Relaxed structures: P42/mnm RuIn3(101) on Ama2 Sr2SnS4(010)

1 cell of RuIn3(101) on 1 of Sr2SnS4(010), with [010] along [001]; the film is strained by +3.8% and −1.1% in the plane and −1.0% along its normal. The learned potential PET-MAD placed the film on the substrate, for up to three pairs of terminations. DFT then relaxed up to 6 Å on each side of the interface, with the rest of the substrate held and the rest of the film rigid, and the same atoms of each slab alone.

The interface (60 In, 20 Ru, 32 S, 8 Sn and 16 Sr atoms), relaxed in r2SCAN+rVV10:
136
Lattice="7.2748 0 0 0 9.9942 0 0 0 60.48" pbc="T T F"
Sr 0.208 0.11 7.654
S 1.167 7.399 7.7
S 5.874 2.491 7.771
Sr 3.696 7.238 9.181
Sn 4.101 2.502 9.347
S 2.452 0.713 9.37
S 2.704 4.449 9.406
S 5.862 9.205 9.814
Sn 0.107 7.332 9.873
S 5.97 5.468 10.115
Sr 0.353 2.994 10.291
S 5.095 2.353 11.555
S 1.844 7.452 11.555
Sr 3.577 9.965 12.215
Sr 3.781 4.912 12.299
S 1.905 2.499 12.867
S 4.982 7.496 12.955
Sr 0.284 7.496 14.199
Sn 0.196 2.499 14.539
S 6.074 0.548 14.569
S 6.074 4.449 14.569
S 2.436 5.546 15.062
Sn 3.834 7.496 15.092
S 2.436 9.446 15.062
Sr 3.922 2.499 15.432
S 1.344 2.499 16.677
S 5.542 7.496 16.764
Sr 7.27 0 17.398
Sr 7.27 4.997 17.398
S 5.542 2.499 18.031
S 1.344 7.496 18.118
Sr 3.922 7.496 19.363
S 2.436 0.548 19.733
Sn 3.834 2.499 19.703
S 2.436 4.449 19.733
S 6.074 5.546 20.226
S 6.074 9.446 20.226
Sn 0.196 7.496 20.256
Sr 0.284 2.499 20.596
S 4.982 2.499 21.84
S 1.905 7.496 21.928
Sr 3.743 9.967 22.525
Sr 3.546 4.931 22.555
S 5.05 7.37 23.122
S 1.869 2.403 23.262
Sr 0.301 7.915 24.487
S 5.938 0.479 24.805
Sn 0.159 2.311 24.977
S 5.978 4.244 24.964
Sn 4.026 7.434 25.303
S 2.387 5.634 25.401
S 2.637 9.403 25.492
Sr 3.735 2.39 25.762
S 5.823 7.474 26.87
S 1.089 2.258 27.273
Sr 0.101 5.036 27.359
In 2.167 8.15 28.257
In 3.703 5.118 28.545
In 4.481 0.359 28.707
Ru 3.035 2.607 28.941
Ru 4.695 7.588 28.985
In 6.971 8.652 29.953
In 1.212 3.785 30.364
In 1.923 0.765 30.487
In 5.904 5.898 30.632
In 4.626 2.952 31.09
In 3.294 7.933 31.215
Ru 0.971 9.165 32.348
Ru 6.883 4.171 32.363
In 6.84 1.435 32.694
In 0.998 6.46 32.744
In 5.755 8.421 33.138
In 2.108 3.372 33.267
In 3.235 0.383 33.468
In 4.603 5.372 33.52
Ru 4.604 2.656 33.891
Ru 3.256 7.653 33.891
In 6.885 3.93 35.075
In 0.98 8.923 35.074
In 5.758 1.01 35.626
In 2.115 6.004 35.628
In 3.236 3.071 36.172
In 4.626 8.074 36.17
Ru 0.967 4.348 37.355
Ru 6.896 9.344 37.354
In 0.988 1.608 37.718
In 6.874 6.609 37.716
In 5.752 3.595 38.124
In 2.116 8.595 38.124
In 4.627 0.589 38.53
In 3.243 5.581 38.534
Ru 3.256 2.846 38.891
Ru 4.604 7.843 38.891
In 0.98 4.115 40.074
In 6.885 9.117 40.074
In 2.115 1.197 40.628
In 5.758 6.197 40.625
In 4.626 3.266 41.17
In 3.236 8.257 41.172
Ru 6.896 4.536 42.354
Ru 0.967 9.535 42.355
In 6.874 1.801 42.716
In 0.988 6.795 42.718
In 2.116 3.788 43.124
In 5.752 8.782 43.124
In 3.243 0.773 43.534
In 4.627 5.776 43.53
Ru 4.604 3.036 43.891
Ru 3.256 8.032 43.891
In 6.885 4.309 45.074
In 0.98 9.302 45.074
In 5.758 1.39 45.625
In 2.115 6.384 45.628
In 3.236 3.45 46.172
In 4.626 8.453 46.17
Ru 0.967 4.728 47.355
Ru 6.896 9.723 47.354
In 0.983 1.996 47.736
In 6.857 6.979 47.754
In 5.762 4.003 48.088
In 2.099 8.974 48.119
In 4.602 0.943 48.517
In 3.219 5.945 48.538
Ru 3.269 3.211 48.884
Ru 4.562 8.218 48.862
In 6.881 9.449 49.993
In 1.013 4.412 50.111
In 2.308 1.569 50.732
In 5.468 6.602 50.758
In 4.751 3.593 51.039
In 3.234 8.731 51.213
Ru 6.76 4.804 52.105
Ru 0.933 9.786 52.156
In 0.799 7.078 52.417
In 7.273 2.275 52.6
In 5.691 9.341 52.865

The strained slab of P42/mnm RuIn3(101) alone (60 In and 20 Ru atoms), relaxed in r2SCAN+rVV10:
80
Lattice="7.2748 0 0 0 9.9942 0 0 0 38.4" pbc="T T F"
In 2.144 8.098 6.946
In 3.692 5.136 7.282
In 4.532 0.335 7.569
Ru 3.178 2.603 7.695
Ru 4.631 7.603 7.654
In 6.952 8.641 8.54
In 1.086 3.743 8.718
In 1.864 0.782 9.036
In 6.012 5.859 9.112
In 4.738 2.957 9.719
In 3.275 7.924 9.829
Ru 6.952 4.184 10.916
Ru 0.979 9.168 10.924
In 6.912 1.458 11.312
In 1.017 6.462 11.342
In 2.172 3.406 11.726
In 5.779 8.428 11.703
In 3.257 0.405 12.045
In 4.664 5.389 12.082
Ru 4.645 2.67 12.468
Ru 3.297 7.666 12.468
In 6.926 3.943 13.652
In 1.021 8.936 13.651
In 5.799 1.024 14.203
In 2.156 6.018 14.205
In 3.277 3.084 14.749
In 4.667 8.087 14.747
Ru 1.008 4.362 15.932
Ru 6.938 9.357 15.931
In 1.029 1.622 16.296
In 6.915 6.622 16.293
In 5.793 3.609 16.701
In 2.157 8.609 16.701
In 4.668 0.602 17.107
In 3.284 5.594 17.111
Ru 3.297 2.859 17.468
Ru 4.645 7.857 17.468
In 1.021 4.129 18.651
In 6.926 9.13 18.651
In 2.156 1.21 19.205
In 5.799 6.211 19.202
In 4.667 3.28 19.747
In 3.277 8.271 19.749
Ru 6.938 4.55 20.931
Ru 1.008 9.549 20.932
In 6.915 1.815 21.293
In 1.029 6.809 21.295
In 2.157 3.801 21.701
In 5.793 8.796 21.701
In 3.284 0.787 22.111
In 4.668 5.789 22.107
Ru 4.645 3.049 22.468
Ru 3.297 8.046 22.468
In 6.926 4.323 23.651
In 1.021 9.316 23.651
In 5.799 1.403 24.202
In 2.156 6.397 24.205
In 3.277 3.463 24.749
In 4.667 8.466 24.747
Ru 1.008 4.741 25.932
Ru 6.938 9.736 25.931
In 1.024 2.009 26.313
In 6.898 6.992 26.331
In 5.803 4.017 26.665
In 2.14 8.987 26.696
In 4.643 0.956 27.094
In 3.26 5.958 27.115
Ru 4.603 8.231 27.439
Ru 3.31 3.225 27.461
In 6.922 9.463 28.57
In 1.054 4.426 28.688
In 2.349 1.582 29.309
In 5.509 6.615 29.335
In 4.793 3.606 29.616
In 3.275 8.745 29.79
Ru 6.801 4.817 30.681
Ru 0.974 9.8 30.733
In 0.84 7.092 30.994
In 0.04 2.288 31.177
In 5.732 9.355 31.442

The interface (60 In, 20 Ru, 32 S, 8 Sn and 16 Sr atoms), relaxed in r2SCAN+rVV10:
136
Lattice="7.2748 0 0 0 9.9942 0 0 0 60.48" pbc="T T F"
Sr 0.208 0.11 7.755
S 1.167 7.399 7.801
S 5.874 2.491 7.872
Sr 3.696 7.238 9.282
Sn 4.101 2.502 9.448
S 2.452 0.713 9.47
S 2.704 4.449 9.507
S 5.862 9.205 9.915
Sn 0.107 7.332 9.974
S 5.97 5.468 10.216
Sr 0.353 2.994 10.392
S 5.095 2.353 11.656
S 1.844 7.452 11.656
Sr 3.577 9.965 12.316
Sr 3.781 4.912 12.4
S 1.905 2.499 12.968
S 4.982 7.496 13.056
Sr 0.284 7.496 14.3
Sn 0.196 2.499 14.64
S 6.074 0.548 14.67
S 6.074 4.449 14.67
S 2.436 5.546 15.163
Sn 3.834 7.496 15.193
S 2.436 9.446 15.163
Sr 3.922 2.499 15.533
S 1.344 2.499 16.778
S 5.542 7.496 16.865
Sr 7.27 0 17.498
Sr 7.27 4.997 17.498
S 5.542 2.499 18.132
S 1.344 7.496 18.219
Sr 3.922 7.496 19.464
S 2.436 0.548 19.834
Sn 3.834 2.499 19.803
S 2.436 4.449 19.834
S 6.074 5.546 20.327
S 6.074 9.446 20.327
Sn 0.196 7.496 20.357
Sr 0.284 2.499 20.696
S 4.982 2.499 21.941
S 1.905 7.496 22.028
Sr 3.529 4.923 22.644
Sr 3.758 9.959 22.582
S 5.069 7.353 23.241
S 1.846 2.415 23.418
Sr 0.304 7.823 24.596
S 6.031 0.428 24.835
S 5.99 4.246 25.126
Sn 0.171 2.308 25.198
S 2.384 5.62 25.395
Sn 3.981 7.42 25.376
S 2.627 9.432 25.409
Sr 3.83 2.327 25.765
S 5.678 7.494 27.102
S 1.412 2.374 27.409
Sr 0.232 5.098 27.51
In 2.803 9.572 28.215
In 5.393 1.419 28.7
In 3.921 6.478 28.755
Ru 0.48 2.514 29.694
Ru 1.879 7.634 29.88
In 0.37 9.825 30.111
In 1.832 4.84 30.347
In 6.655 6.889 30.499
In 2.992 1.849 30.609
In 5.606 3.852 30.779
In 4.162 8.837 31.063
Ru 5.539 1.116 31.399
Ru 4.209 6.087 31.352
In 0.506 2.325 32.496
In 1.916 7.308 32.537
In 3.111 4.393 33.076
In 6.71 9.407 33.064
In 4.165 1.507 33.623
In 5.589 6.505 33.598
Ru 1.903 2.73 34.785
Ru 0.558 7.725 34.784
In 0.535 4.99 35.146
In 1.924 9.984 35.148
In 6.687 1.977 35.554
In 3.052 6.977 35.554
In 4.179 3.962 35.964
In 5.562 8.965 35.96
Ru 4.192 1.227 36.321
Ru 5.54 6.225 36.321
In 1.916 2.497 37.504
In 0.546 7.498 37.504
In 6.693 4.579 38.055
In 3.05 9.573 38.058
In 5.561 1.648 38.6
In 4.172 6.639 38.602
Ru 0.558 2.918 39.784
Ru 1.903 7.917 39.785
In 0.535 0.183 40.146
In 1.924 5.177 40.148
In 3.052 2.17 40.554
In 6.687 7.164 40.554
In 5.562 4.157 40.96
In 4.179 9.149 40.964
Ru 5.54 1.417 41.321
Ru 4.192 6.414 41.321
In 0.546 2.691 42.504
In 1.916 7.684 42.504
In 3.05 4.765 43.058
In 6.693 9.765 43.055
In 4.172 1.831 43.602
In 5.561 6.834 43.6
Ru 1.903 3.109 44.785
Ru 0.558 8.105 44.784
In 1.924 0.369 45.148
In 0.535 5.37 45.146
In 6.687 2.356 45.553
In 3.052 7.356 45.554
In 4.179 4.342 45.964
In 5.562 9.344 45.96
Ru 4.192 1.606 46.321
Ru 5.54 6.604 46.321
In 1.916 2.876 47.504
In 0.546 7.878 47.504
In 3.054 9.955 48.042
In 6.707 4.98 48.102
In 4.178 7.026 48.535
In 5.519 2.061 48.559
Ru 1.884 8.255 49.707
Ru 0.603 3.253 49.752
In 0.552 0.523 49.962
In 2.018 5.457 50.213
In 6.718 7.407 50.632
In 3.031 2.478 50.762
In 4.159 9.48 50.944
In 5.4 4.468 50.997
Ru 4.183 6.807 51.12
Ru 5.559 1.698 51.161
In 0.348 2.82 52.433
In 2.053 7.799 52.483
In 6.74 9.718 52.771

The strained slab of P42/mnm RuIn3(101) alone (60 In and 20 Ru atoms), relaxed in r2SCAN+rVV10:
80
Lattice="7.2748 0 0 0 9.9942 0 0 0 38.4" pbc="T T F"
In 3.049 9.686 7.026
In 5.608 1.42 7.304
In 3.965 6.565 7.344
Ru 0.511 2.538 8.58
Ru 1.904 7.633 8.561
In 1.758 4.883 8.777
In 0.466 9.85 8.787
In 6.641 6.853 8.971
In 3.052 1.968 9.145
In 5.62 3.879 9.528
In 4.159 8.83 9.791
Ru 4.195 6.093 9.988
Ru 5.507 1.121 10.05
In 0.501 2.302 11.2
In 1.872 7.255 11.172
In 3.046 4.375 11.657
In 6.684 9.386 11.69
In 5.578 6.486 12.223
In 4.116 1.496 12.251
Ru 1.882 2.723 13.429
Ru 0.537 7.718 13.428
In 0.514 4.983 13.79
In 1.903 9.977 13.792
In 6.667 1.97 14.197
In 3.031 6.97 14.198
In 4.158 3.955 14.608
In 5.541 8.958 14.604
Ru 4.171 1.22 14.965
Ru 5.519 6.218 14.965
In 1.895 2.49 16.148
In 0.525 7.491 16.148
In 6.673 4.572 16.699
In 3.029 9.566 16.702
In 5.541 1.641 17.244
In 4.151 6.632 17.246
Ru 0.537 2.911 18.428
Ru 1.882 7.91 18.429
In 0.514 0.176 18.789
In 1.903 5.17 18.792
In 3.031 2.162 19.198
In 6.667 7.157 19.197
In 5.541 4.15 19.604
In 4.158 9.142 19.608
Ru 5.519 1.41 19.965
Ru 4.171 6.407 19.965
In 0.525 2.684 21.148
In 1.895 7.676 21.148
In 3.029 4.758 21.702
In 6.673 9.758 21.699
In 4.151 1.824 22.246
In 5.541 6.827 22.244
Ru 1.882 3.102 23.428
Ru 0.537 8.098 23.428
In 1.903 0.362 23.792
In 0.514 5.363 23.789
In 6.667 2.349 24.197
In 3.031 7.349 24.198
In 4.158 4.335 24.608
In 5.541 9.337 24.604
Ru 4.171 1.599 24.964
Ru 5.519 6.597 24.965
In 1.895 2.869 26.148
In 0.525 7.87 26.148
In 6.686 4.973 26.746
In 3.034 9.948 26.686
In 5.499 2.053 27.203
In 4.157 7.019 27.179
Ru 0.582 3.246 28.395
Ru 1.863 8.248 28.351
In 0.531 0.515 28.606
In 1.998 5.449 28.857
In 6.697 7.399 29.276
In 3.01 2.471 29.406
In 5.379 4.461 29.641
In 4.138 9.473 29.587
Ru 5.538 1.691 29.805
Ru 4.162 6.8 29.764
In 0.327 2.813 31.077
In 2.032 7.792 31.127
In 6.719 9.711 31.415

The interface (60 In, 20 Ru, 32 S, 8 Sn and 16 Sr atoms), relaxed in r2SCAN+rVV10:
136
Lattice="7.2748 0 0 0 9.9942 0 0 0 60.48" pbc="T T F"
Sr 0.208 0.11 7.249
S 1.167 7.399 7.296
S 5.874 2.491 7.366
Sr 3.696 7.238 8.776
Sn 4.101 2.502 8.942
S 2.452 0.713 8.965
S 2.704 4.449 9.002
S 5.862 9.205 9.409
Sn 0.107 7.332 9.468
S 5.97 5.468 9.71
Sr 0.353 2.994 9.887
S 5.095 2.353 11.151
S 1.844 7.452 11.15
Sr 3.577 9.965 11.81
Sr 3.781 4.912 11.894
S 1.905 2.499 12.463
S 4.982 7.496 12.55
Sr 0.284 7.496 13.795
Sn 0.196 2.499 14.134
S 6.074 0.548 14.165
S 6.074 4.449 14.165
S 2.436 5.546 14.658
Sn 3.834 7.496 14.688
S 2.436 9.446 14.658
Sr 3.922 2.499 15.027
S 1.344 2.499 16.272
S 5.542 7.496 16.359
Sr 7.27 0 16.993
Sr 7.27 4.997 16.993
S 5.542 2.499 17.626
S 1.344 7.496 17.713
Sr 3.922 7.496 18.958
S 2.436 0.548 19.328
Sn 3.834 2.499 19.298
S 2.436 4.449 19.328
S 6.074 5.546 19.821
S 6.074 9.446 19.821
Sn 0.196 7.496 19.851
Sr 0.284 2.499 20.191
S 4.982 2.499 21.436
S 1.905 7.496 21.523
Sr 3.533 5.01 22.051
Sr 3.847 9.856 22.16
S 1.826 2.339 22.784
S 5.084 7.276 22.967
Sr 0.382 7.66 24.171
S 5.971 0.465 24.457
Sn 0.224 2.271 24.6
S 2.365 5.379 24.728
Sr 3.879 2.561 25.008
S 6.228 4.281 25.049
S 2.717 9.287 24.977
Sn 4.058 7.135 25.234
S 1.515 2.102 26.67
S 6.96 7.435 27.034
Sr 0.994 4.845 27.299
In 2.914 9.931 27.445
In 4.803 6.071 27.938
In 0.655 8.636 28.899
Ru 4.154 4.728 30.043
Ru 2.842 9.717 29.972
In 4.134 2.061 30.069
In 2.846 7.019 30.325
In 1.601 3.967 30.58
In 5.298 8.995 30.643
In 6.457 5.987 30.844
In 0.6 1.09 30.952
Ru 6.326 3.321 31.354
Ru 0.486 8.281 31.462
In 2.708 9.515 32.639
In 4.099 4.477 32.653
In 5.262 1.539 33.019
In 1.568 6.596 33.153
In 0.481 3.675 33.634
In 6.35 8.707 33.68
Ru 2.751 4.944 34.856
Ru 4.096 9.944 34.856
In 2.728 2.21 35.217
In 4.117 7.204 35.22
In 5.245 4.196 35.626
In 1.606 9.19 35.625
In 6.372 1.181 36.036
In 0.481 6.184 36.032
Ru 0.459 3.444 36.393
Ru 6.385 8.441 36.392
In 2.74 4.717 37.576
In 4.109 9.71 37.575
In 1.612 1.798 38.127
In 5.244 6.792 38.13
In 6.365 3.858 38.674
In 0.48 8.861 38.672
Ru 2.751 0.137 39.856
Ru 4.096 5.136 39.856
In 4.117 2.396 40.22
In 2.728 7.396 40.217
In 1.606 4.383 40.625
In 5.245 9.383 40.626
In 0.481 1.376 41.032
In 6.372 6.368 41.036
Ru 6.385 3.633 41.392
Ru 0.459 8.631 41.393
In 4.109 4.903 42.575
In 2.74 9.904 42.576
In 5.244 1.984 43.13
In 1.612 6.985 43.127
In 0.48 4.054 43.672
In 6.365 9.045 43.674
Ru 4.096 0.329 44.856
Ru 2.751 5.324 44.856
In 2.728 2.589 45.217
In 4.117 7.583 45.22
In 5.245 4.575 45.625
In 1.606 9.57 45.625
In 6.372 1.561 46.036
In 0.481 6.563 46.032
Ru 0.459 3.823 46.393
Ru 6.385 8.82 46.392
In 4.109 0.095 47.575
In 2.74 5.097 47.576
In 5.251 7.149 48.105
In 1.629 2.221 48.173
In 6.422 4.23 48.63
In 0.493 9.259 48.649
Ru 2.73 0.478 49.827
Ru 4.085 5.484 49.791
In 2.726 7.712 50.123
In 4.15 2.787 50.377
In 5.268 9.842 50.363
In 1.718 4.731 50.853
In 0.494 1.763 51.119
In 6.164 6.702 51.089
Ru 6.476 4.041 51.158
Ru 0.369 9.017 51.406
In 2.821 9.792 52.48
In 1.32 6.964 53.032
In 5.754 9.416 53.246

The strained slab of P42/mnm RuIn3(101) alone (60 In and 20 Ru atoms), relaxed in r2SCAN+rVV10:
80
Lattice="7.2748 0 0 0 9.9942 0 0 0 38.4" pbc="T T F"
In 4.707 9.074 6.644
In 4.584 5.98 6.659
In 0.476 9.001 7.297
In 4.059 1.904 8.456
Ru 2.821 9.578 8.518
Ru 4.192 4.529 8.782
In 2.63 6.881 8.828
In 1.527 3.876 9.01
In 6.465 5.989 9.386
In 0.536 1.058 9.539
In 5.211 8.907 9.545
Ru 6.194 3.325 9.919
Ru 0.443 8.235 10.024
In 2.648 9.478 11.215
In 4.069 4.492 11.333
In 5.191 1.564 11.651
In 1.524 6.575 11.754
In 0.427 3.656 12.217
In 6.362 8.673 12.322
Ru 2.694 4.938 13.471
Ru 4.039 9.937 13.471
In 2.671 2.203 13.832
In 4.061 7.197 13.835
In 5.188 4.189 14.241
In 1.55 9.184 14.24
In 0.424 6.177 14.647
In 6.316 1.175 14.651
Ru 0.402 3.437 15.008
Ru 6.329 8.434 15.007
In 2.683 4.711 16.191
In 4.053 9.704 16.19
In 1.556 1.791 16.742
In 5.187 6.785 16.745
In 6.309 3.851 17.288
In 0.424 8.854 17.287
Ru 2.694 0.13 18.471
Ru 4.039 5.129 18.471
In 4.061 2.389 18.835
In 2.671 7.39 18.832
In 1.55 4.376 19.24
In 5.188 9.376 19.24
In 0.424 1.37 19.647
In 6.316 6.362 19.651
Ru 6.329 3.626 20.007
Ru 0.402 8.624 20.008
In 4.053 4.896 21.19
In 2.683 9.898 21.191
In 5.187 1.978 21.744
In 1.556 6.978 21.742
In 0.424 4.047 22.287
In 6.309 9.038 22.288
Ru 4.039 0.322 23.471
Ru 2.694 5.317 23.471
In 2.671 2.582 23.832
In 4.061 7.576 23.835
In 5.188 4.569 24.24
In 1.55 9.563 24.24
In 0.424 6.556 24.646
In 6.316 1.554 24.651
Ru 0.402 3.816 25.008
Ru 6.329 8.813 25.007
In 4.053 0.089 26.19
In 2.683 5.09 26.191
In 5.195 7.142 26.72
In 1.573 2.215 26.788
In 6.366 4.223 27.244
In 0.436 9.252 27.264
Ru 2.674 0.471 28.442
Ru 4.028 5.478 28.406
In 2.67 7.705 28.738
In 4.093 2.781 28.991
In 5.212 9.835 28.978
In 1.662 4.725 29.468
In 0.437 1.756 29.734
In 6.107 6.695 29.703
Ru 6.419 4.034 29.773
Ru 0.312 9.01 30.021
In 2.764 9.785 31.095
In 1.264 6.957 31.646
In 5.698 9.409 31.861
